Orthorhombic Cs3PO2S2 from first principles

Cs3PO2S2 was built from Cs3VO2S2 (Imm2; itself a constructed crystal) by replacing V by P.

How was it computed?
The geometry is from PBEsol (420 eV cutoff) under symmetry constraints. Single-point runs followed with the hybrid HSE06. Values from the machine-learned potential PET-OMat-S follow a separate relaxation.

Computing times, on virtual CPUs of a shared AMD EPYC server
Method | k-points | One run
PBEsol | 5×5×5 | 39 s on 1 CPU
r2SCAN | 5×5×5 | 38 s on 1 CPU
HSE06 | 3×3×3 | 54 s on 1 CPU
PBE0-1/3 | 3×3×3 | 71 s on 1 CPU
PET-OMat-S | n/a | under 1 s on 1 CPU
One run is the wall time to compute the 8-atom cell from scratch, at fixed geometry with those k-points, plus any analysis of its bands, orbitals and charges, which differs between methods.

A machine-learned potential finds that this structure, once disturbed, distorts and gains at least 20 meV per atom. The formation energy's elemental references include orthorhombic P and the S8 molecule.

Where are the atoms?
The crystal is orthorhombic, Imm2 (No. 44), with a = 6.688 Å, b = 10.189 Å, c = 6.915 Å. Its sites are O 4c (0.309, 0, 0.753); S 4d (0, 0.3346, 0.954); P 2b (0, 1/2, 0.129); Cs 2a (0, 0, 0.021), 4d (0, 0.2445, 0.489).

What does the calculation predict?
Property | Method and value
Band gap (eV) | PBEsol gives 3.02, HSE06 gives 4.20
Formation energy (eV/atom) | PBEsol gives −1.620
Volume per atom (Å³) | PBEsol gives 29.45, PET-OMat-S gives 31.38
Harmonic-mean electron mass (m_e) | PBEsol gives 0.401
Harmonic-mean hole mass (m_e) | PBEsol gives 1.46
Mean electronic permittivity | PBEsol gives 3.21

In PBEsol the gap is nearly direct; the valence edge is mainly S p; the conduction edge is mainly Cs s. PBE0-1/3 typically makes a semiconductor's gap 1.1 eV too wide. The hybrid PBE0-1/3 in a DFT program disagrees on the band gap, giving 5.52 eV.

What is known of its stability?
At 0 K, PBEsol finds it unstable, with imaginary vibration at the zone centre (down to 49i cm⁻¹).